Relaxed surfaces of LiPtSbS3 (P212121)

Miller indices refer to the conventional cell with roughly a = 7.8 Å, b = 13.0 Å, c = 5.0 Å. A slab's termination, or an adsorbate's site, needn't be the most stable one. Unless it was free, the lattice is the bulk crystal's, which may come from another functional.

A (010) slab (4 Li, 4 Pt, 12 S and 4 Sb atoms), relaxed in r2SCAN+rVV10:
24
Lattice="4.8888 0 0 0 7.8153 0 0 0 25.5075" pbc="T T F"
Li 0.317 4.995 7.318
S 1.441 2.922 7.389
S 1.45 7.062 7.386
Sb 4.761 1.089 7.948
S 3.543 4.977 8.996
Pt 2.431 3.013 9.52
Pt 2.366 6.908 9.542
S 1.241 1.066 10.047
Sb 0.175 4.994 11.126
S 3.527 3.074 11.594
S 3.405 6.832 11.647
Li 4.678 1.003 11.923
Li 2.233 2.905 13.585
S 1.083 0.834 13.913
S 0.96 4.891 13.861
Sb 2.619 6.729 14.381
S 3.686 2.841 15.461
Pt 4.876 0.895 15.988
Pt 4.81 4.815 15.965
S 1.098 6.746 16.511
Sb 2.317 2.818 17.56
S 3.886 0.986 18.119
S 3.895 4.661 18.121
Li 2.761 6.728 18.189

A (011) slab (12 Li, 12 Pt, 36 S and 12 Sb atoms), relaxed in r2SCAN+rVV10:
72
Lattice="7.8153 0 0 0 13.7287 0 0 0 29.5362" pbc="T T F"
Sb 1.143 13.472 7.358
S 6.862 12.7 8.313
Sb 2.888 9.538 8.369
S 3.034 12.472 8.537
S 2.924 7.038 8.969
Li 6.866 10.403 8.952
S 1.101 1.313 9.285
Li 6.905 3.404 9.682
S 4.849 9.501 9.835
S 1.026 9.516 9.974
Pt 6.912 0.428 10.164
Pt 4.896 7.192 10.236
Pt 3.018 0.31 10.302
Pt 0.99 7.188 10.313
S 5.059 4.879 10.494
S 0.841 4.87 10.573
S 5.009 13.22 11.098
Li 2.989 4.165 11.393
S 6.833 7.358 11.507
Li 4.952 10.955 11.75
Sb 1.145 11.944 11.717
S 6.88 1.98 11.909
S 3.11 1.87 12.022
Sb 6.794 4.949 12.324
Sb 2.893 7.865 12.744
S 2.964 10.803 13.024
S 7.015 10.898 12.958
Li 1.047 1.833 13.219
Sb 5.04 0.904 13.293
S 2.919 5.382 13.482
Li 6.876 8.604 13.497
S 1.094 13.3 13.905
S 4.81 7.818 14.395
S 1.058 7.841 14.519
Pt 4.905 5.501 14.7
Pt 6.935 12.411 14.735
Pt 0.998 5.517 14.836
Pt 3.027 12.336 14.802
S 4.965 3.177 15.018
S 0.902 3.2 15.141
S 5.002 11.447 15.631
Li 2.968 2.414 16.039
S 6.826 5.636 16.055
Sb 1.133 10.114 16.243
Li 4.955 9.185 16.318
S 6.871 0.215 16.512
S 3.107 0.12 16.579
Sb 6.801 3.153 16.793
Sb 2.886 6.07 17.212
S 7.017 9.148 17.514
S 2.972 9.038 17.628
Li 1.045 0.063 17.787
Sb 5.053 12.803 17.819
S 2.926 3.66 18.029
Li 6.897 6.853 18.143
S 1.101 11.527 18.438
S 1.152 6.139 19.043
S 4.749 6.149 18.963
Pt 4.898 3.83 19.223
Pt 6.925 10.708 19.234
Pt 0.988 3.827 19.3
Pt 3.004 10.591 19.373
S 4.933 1.502 19.562
S 0.942 1.517 19.701
Li 2.997 7.614 19.854
S 5.008 9.706 20.251
Li 2.959 0.615 20.584
S 6.832 3.98 20.568
S 6.941 12.275 20.999
Sb 6.796 1.48 21.167
S 2.954 12.047 21.224
Sb 5.051 11.275 22.179

A (001) slab (12 Li, 12 Pt, 36 S and 12 Sb atoms), relaxed in r2SCAN+rVV10:
72
Lattice="7.8153 0 0 0 12.8288 0 0 0 31.8768" pbc="T T F"
Sb 2.822 11.065 7.453
S 4.878 11.567 8.614
S 2.859 8.995 8.811
S 0.916 11.696 8.884
Sb 1.069 1.586 9.621
Li 4.871 0.712 9.905
Pt 4.856 9.603 9.934
Pt 0.926 9.643 10.045
Li 6.935 5.829 10.719
S 6.893 1.23 11.031
S 1.02 3.796 11.034
S 5.024 7.518 10.966
S 0.793 7.555 11.071
S 6.768 10.205 11.082
S 2.917 1.157 11.175
Sb 2.848 11.058 11.99
Li 2.95 7.161 12.054
Pt 6.863 3.267 12.164
Pt 2.932 3.214 12.297
Li 6.818 12.108 12.46
Sb 6.737 8.215 12.685
S 4.929 2.691 13.345
S 6.817 5.309 13.304
S 3.025 5.237 13.431
S 2.865 9.04 13.576
S 4.75 11.647 13.573
S 1.014 11.707 13.658
Sb 1.098 1.653 14.458
Li 0.983 5.628 14.586
Pt 4.843 9.588 14.673
Li 4.899 0.83 14.802
Pt 0.94 9.642 14.776
Sb 4.959 4.741 14.934
S 4.886 7.52 15.785
S 0.862 7.593 15.907
S 6.775 10.165 15.874
S 6.953 1.179 15.97
S 1.041 3.75 16.003
S 2.93 1.105 16.092
Sb 2.856 11.156 16.943
Pt 6.876 3.228 17.101
Li 2.917 7.244 17.074
Pt 2.972 3.173 17.204
Li 6.832 12.042 17.291
Sb 6.717 8.068 17.418
S 6.801 5.293 18.219
S 4.95 2.626 18.3
S 3.066 5.233 18.304
S 4.79 11.651 18.446
S 2.886 9.105 18.531
S 0.998 11.723 18.573
Sb 1.078 1.801 19.192
Li 0.997 5.694 19.416
Pt 4.883 9.629 19.579
Pt 0.952 9.682 19.713
Li 4.866 0.746 19.823
Sb 4.968 4.644 19.887
S 4.898 7.571 20.701
S 7.023 1.14 20.806
S 1.047 3.791 20.794
S 0.922 7.644 20.846
S 6.795 10.21 20.843
S 2.791 1.104 20.911
Li 0.88 12.244 21.158
Pt 6.889 3.229 21.832
Pt 2.96 3.188 21.942
Li 2.945 7.126 21.972
Sb 6.747 8 22.255
S 6.899 5.282 22.993
S 4.956 2.581 23.066
S 2.938 5.153 23.263
Sb 4.994 4.651 24.423

A (031) slab (16 Li, 16 Pt, 48 S and 16 Sb atoms), relaxed in r2SCAN+rVV10:
96
Lattice="7.8153 0 0 0 19.4854 0 0 0 29.7936" pbc="T T F"
Sb 1.029 16.484 7.354
S 3.107 15.437 7.957
S 7.023 15.044 8.11
S 2.886 6.759 8.895
S 4.947 4.136 9.121
S 0.773 4.164 9.07
Sb 2.846 9.244 9.578
Li 2.848 3.254 9.699
S 1.026 17.221 9.757
Li 5.001 12.586 10.035
Pt 0.972 6.226 10.128
Pt 4.828 6.257 10.081
Pt 2.969 15.933 10.245
Pt 6.903 15.986 10.232
Sb 1.177 13.52 10.334
Li 6.916 9.594 10.401
Sb 6.782 3.321 10.55
S 4.947 14.812 10.623
S 4.842 8.497 10.805
S 7.06 11.891 10.905
S 1.04 8.403 11.032
S 2.99 11.742 10.975
Li 6.934 18.867 11.048
S 6.8 5.724 11.231
S 2.915 3.054 12.058
S 5.054 0.403 12.42
S 0.838 0.35 12.496
Sb 2.914 5.607 12.54
S 3.026 16.507 12.514
S 6.802 16.717 12.469
S 1.098 13.595 12.871
Li 2.984 18.83 12.913
Pt 4.913 2.611 13.217
Li 4.944 8.842 13.186
Pt 6.954 12.398 13.206
Sb 4.975 15.115 13.199
Pt 0.97 2.561 13.299
Pt 3.045 12.33 13.253
Li 0.96 15.895 13.485
Li 6.86 5.931 13.578
Sb 1.156 9.713 13.637
S 5.016 11.164 13.586
S 4.799 4.815 13.996
S 1.041 4.763 14.073
Sb 6.784 19.126 14.101
S 2.977 8.123 14.31
S 7.016 8.235 14.259
S 6.824 2.177 14.469
S 2.916 18.939 15.324
S 3.108 12.88 15.535
S 6.885 12.993 15.484
Sb 2.876 1.99 15.693
S 4.948 16.353 15.721
S 0.891 16.3 15.797
S 1.109 9.952 16.207
Sb 5.063 11.402 16.157
Li 2.952 15.185 16.215
Li 4.868 5.221 16.309
Pt 6.952 8.786 16.54
Pt 4.878 18.554 16.494
Sb 1.067 6 16.595
Pt 3.046 8.717 16.587
Li 1.037 12.274 16.608
Pt 1.006 18.505 16.577
Li 6.891 2.286 16.88
S 5.005 7.521 16.923
S 4.745 1.28 17.298
S 2.894 4.398 17.324
S 6.934 4.608 17.28
Sb 6.822 15.509 17.253
S 1.146 1.227 17.374
S 6.823 18.062 17.735
S 2.892 15.392 18.563
Li 3.026 2.248 18.746
S 6.898 9.373 18.818
S 4.947 12.713 18.761
S 3.152 9.224 18.888
S 0.934 12.618 18.989
S 1.039 6.303 19.171
Sb 2.874 17.794 19.244
Li 3.008 11.521 19.392
Pt 6.877 5.183 19.549
Sb 5.085 7.596 19.459
Pt 2.995 5.129 19.562
Pt 0.92 14.859 19.712
Pt 4.879 14.889 19.665
Li 1.094 8.53 19.759
S 4.934 3.895 20.036
Li 6.756 17.862 20.094
Sb 6.754 11.872 20.215
S 1.039 16.979 20.673
S 4.681 16.952 20.723
S 6.794 14.357 20.898
S 3.116 6.072 21.683
S 7.014 5.678 21.837
Sb 4.937 4.631 22.439
